Relaxed structures: Fm-3m TaC(100) on Fm-3m TbTe(100)

9 cells of TaC(100) on 5 of TbTe(100), with [01-1] along [01-3]; the film is strained by +2.8% and +2.8% in the plane and −0.6% along its normal. The learned potential PET-MAD placed the film on the substrate, for up to three pairs of terminations. DFT then relaxed up to 6 Å on each side of the interface, with the rest of the substrate held and the rest of the film rigid, and the same atoms of each slab alone.

The interface (54 C, 54 Ta, 20 Tb and 20 Te atoms), relaxed in r2SCAN+rVV10:
148
Lattice="4.3454 8.6907 0 -8.6907 4.3454 0 0 0 38.4" pbc="T T F"
Te -4.33 4.304 7.121
Te 0.015 4.304 7.121
Te -4.33 8.649 7.121
Te 0.015 8.649 7.121
Te -4.33 12.995 7.121
Tb -2.158 2.132 7.749
Tb -6.503 6.477 7.749
Tb -2.158 6.478 7.749
Tb 2.187 6.477 7.749
Tb -2.158 10.823 7.749
Tb -4.328 4.301 10.23
Tb 0.017 4.301 10.23
Tb -4.329 8.646 10.23
Tb 0.017 8.646 10.23
Tb -4.329 12.991 10.23
Te -2.155 2.13 10.687
Te -6.5 6.476 10.687
Te -2.155 6.476 10.687
Te 2.191 6.476 10.687
Te -2.155 10.821 10.687
Te -4.331 4.301 13.592
Te 0.015 4.306 13.607
Te -4.329 8.658 13.589
Te 0.008 8.653 13.588
Te -4.325 12.997 13.592
Tb -2.16 2.136 13.71
Tb -6.504 6.478 13.708
Tb -2.155 6.482 13.711
Tb 2.189 6.477 13.708
Tb -2.158 10.826 13.689
Te -2.067 1.978 16.727
Te -2.315 6.388 16.728
Te -6.335 6.596 16.723
Te 2.07 6.649 16.724
Te -2.165 10.838 16.784
Tb 0.001 4.311 17.54
Tb -4.101 3.968 17.72
Tb -8.313 4.568 17.721
Tb -0.341 8.429 17.731
Tb -4.585 9.033 17.731
C -4.335 2.956 19.969
C -0.004 4.349 19.992
C -7.302 4.365 19.968
C -1.399 8.678 19.968
C -4.368 10.089 19.966
C -1.415 1.413 20.075
C -2.943 5.759 20.072
C -5.754 7.289 20.067
C 1.4 7.292 20.064
Ta -2.179 10.862 20.192
Ta 0.741 2.227 20.277
Ta -2.125 3.605 20.28
Ta 2.113 5.101 20.276
Ta -5.137 5.185 20.307
Ta -0.757 6.466 20.28
Ta -3.557 7.854 20.313
Ta 3.5 7.912 20.309
Ta 0.831 9.494 20.31
C 0.727 2.178 22.34
Ta -4.369 2.922 22.338
C -2.177 3.619 22.342
Ta -7.265 4.335 22.335
C 2.166 5.084 22.338
C -0.738 6.521 22.341
Ta -1.433 8.713 22.338
Ta -4.336 10.125 22.335
C -2.18 10.868 22.276
Ta -1.404 1.463 22.4
Ta -0.001 4.349 22.383
C -5.087 5.085 22.351
Ta -2.897 5.749 22.401
Ta 1.392 7.243 22.396
Ta -5.809 7.296 22.396
C -3.614 7.962 22.354
C 3.606 7.961 22.351
C 0.729 9.435 22.353
Ta 0.735 2.169 24.518
C -4.358 2.902 24.548
Ta -2.185 3.61 24.519
C -7.247 4.347 24.547
Ta -5.07 5.065 24.52
Ta 2.177 5.095 24.517
Ta -0.749 6.531 24.518
Ta -3.629 7.983 24.52
Ta 3.626 7.974 24.519
C -1.454 8.703 24.547
Ta 0.708 9.417 24.52
C -4.346 10.144 24.546
Ta -2.182 10.869 24.494
C -1.454 1.451 24.566
C -0.004 4.352 24.561
C -2.904 5.798 24.567
C -5.798 7.249 24.564
C 1.441 7.25 24.565
Ta -1.454 1.454 26.74
C 0.718 2.179 26.74
Ta -4.351 2.903 26.74
C -2.179 3.627 26.74
Ta -7.248 4.351 26.74
Ta -0.006 4.351 26.74
C -5.076 5.075 26.74
C 2.167 5.075 26.74
Ta -2.903 5.8 26.74
C -0.73 6.524 26.74
Ta -5.8 7.248 26.74
Ta 1.442 7.248 26.74
C -3.627 7.972 26.74
C 3.615 7.972 26.74
Ta -1.454 8.697 26.74
C 0.718 9.421 26.74
Ta -4.351 10.145 26.74
C -2.179 10.869 26.74
Ta 0.719 2.178 28.901
Ta -2.178 3.627 28.901
Ta -5.075 5.075 28.901
Ta 2.167 5.075 28.901
Ta -0.73 6.524 28.901
Ta -3.626 7.972 28.901
Ta 3.616 7.972 28.901
Ta 0.719 9.421 28.901
Ta -2.178 10.869 28.901
C -1.454 1.453 28.97
C -4.351 2.901 28.97
C -7.248 4.349 28.97
C -0.006 4.349 28.97
C -2.902 5.798 28.97
C -5.799 7.246 28.97
C 1.443 7.246 28.97
C -1.454 8.695 28.97
C -4.351 10.143 28.97
Ta -1.452 1.456 31.013
Ta -4.349 2.905 31.013
Ta -7.246 4.353 31.013
Ta -0.003 4.353 31.013
Ta -2.9 5.801 31.013
Ta -5.797 7.25 31.013
Ta 1.445 7.25 31.013
Ta -1.452 8.698 31.013
Ta -4.349 10.147 31.013
C 0.721 2.177 31.219
C -2.176 3.626 31.219
C -5.073 5.074 31.219
C 2.169 5.074 31.219
C -0.728 6.523 31.219
C -3.624 7.971 31.219
C 3.618 7.971 31.219
C 0.721 9.42 31.219
C -2.176 10.868 31.219

The strained slab of Fm-3m TaC(100) alone (54 C and 54 Ta atoms), relaxed in r2SCAN+rVV10:
108
Lattice="4.3454 8.6907 0 -8.6907 4.3454 0 0 0 25.6" pbc="T T F"
C -1.462 1.466 7.245
C -4.359 2.915 7.245
C -7.256 4.363 7.245
C -0.014 4.363 7.245
C -2.911 5.812 7.245
C -5.808 7.26 7.245
C 1.435 7.26 7.245
C -1.462 8.709 7.245
C -4.359 10.157 7.245
Ta 0.71 2.191 7.431
Ta -2.187 3.639 7.431
Ta -5.083 5.088 7.431
Ta 2.159 5.088 7.431
Ta -0.738 6.536 7.431
Ta -3.635 7.984 7.431
Ta 3.607 7.984 7.431
Ta 0.71 9.433 7.431
Ta -2.187 10.881 7.431
Ta -1.462 1.467 9.541
C 0.71 2.191 9.48
Ta -4.359 2.915 9.541
C -2.187 3.639 9.48
Ta -7.256 4.364 9.541
Ta -0.014 4.364 9.541
C -5.083 5.088 9.48
C 2.159 5.088 9.48
Ta -2.911 5.812 9.541
C -0.738 6.536 9.48
Ta -5.808 7.261 9.541
Ta 1.435 7.261 9.541
C -3.635 7.984 9.48
C 3.607 7.984 9.48
Ta -1.462 8.709 9.541
C 0.71 9.433 9.48
Ta -4.359 10.158 9.541
C -2.187 10.881 9.48
C -1.461 1.47 11.713
Ta 0.711 2.194 11.67
C -4.358 2.918 11.713
Ta -2.186 3.643 11.67
C -7.255 4.367 11.713
C -0.013 4.367 11.713
Ta -5.082 5.091 11.67
Ta 2.16 5.091 11.67
C -2.91 5.815 11.713
Ta -0.737 6.54 11.67
C -5.807 7.264 11.713
C 1.436 7.264 11.713
Ta -3.634 7.988 11.67
Ta 3.608 7.988 11.67
C -1.461 8.712 11.713
Ta 0.711 9.436 11.67
C -4.358 10.161 11.713
Ta -2.186 10.885 11.67
Ta -1.462 1.466 13.901
C 0.71 2.191 13.901
Ta -4.359 2.915 13.901
C -2.187 3.639 13.901
Ta -7.256 4.363 13.901
Ta -0.014 4.363 13.901
C -5.083 5.088 13.901
C 2.159 5.088 13.901
Ta -2.911 5.812 13.901
C -0.738 6.536 13.901
Ta -5.808 7.26 13.901
Ta 1.435 7.26 13.901
C -3.635 7.984 13.901
C 3.607 7.984 13.901
Ta -1.462 8.709 13.901
C 0.71 9.433 13.901
Ta -4.359 10.157 13.901
C -2.187 10.881 13.901
C -1.462 1.465 16.131
Ta 0.711 2.191 16.062
C -4.359 2.913 16.131
Ta -2.186 3.639 16.062
C -7.256 4.362 16.131
C -0.013 4.362 16.131
Ta -5.083 5.087 16.062
Ta 2.159 5.087 16.062
C -2.91 5.81 16.131
Ta -0.737 6.536 16.062
C -5.807 7.259 16.131
C 1.435 7.259 16.131
Ta -3.634 7.984 16.062
Ta 3.608 7.984 16.062
C -1.462 8.707 16.131
Ta 0.711 9.433 16.062
C -4.359 10.155 16.131
Ta -2.186 10.881 16.062
Ta -1.46 1.468 18.174
Ta -4.357 2.917 18.174
Ta -7.253 4.365 18.174
Ta -0.011 4.365 18.174
Ta -2.908 5.814 18.174
Ta -5.805 7.262 18.174
Ta 1.437 7.262 18.174
Ta -1.46 8.711 18.174
Ta -4.357 10.159 18.174
C 0.713 2.19 18.38
C -2.184 3.638 18.38
C -5.081 5.087 18.38
C 2.162 5.087 18.38
C -0.735 6.535 18.38
C -3.632 7.983 18.38
C 3.61 7.983 18.38
C 0.713 9.432 18.38
C -2.184 10.88 18.38
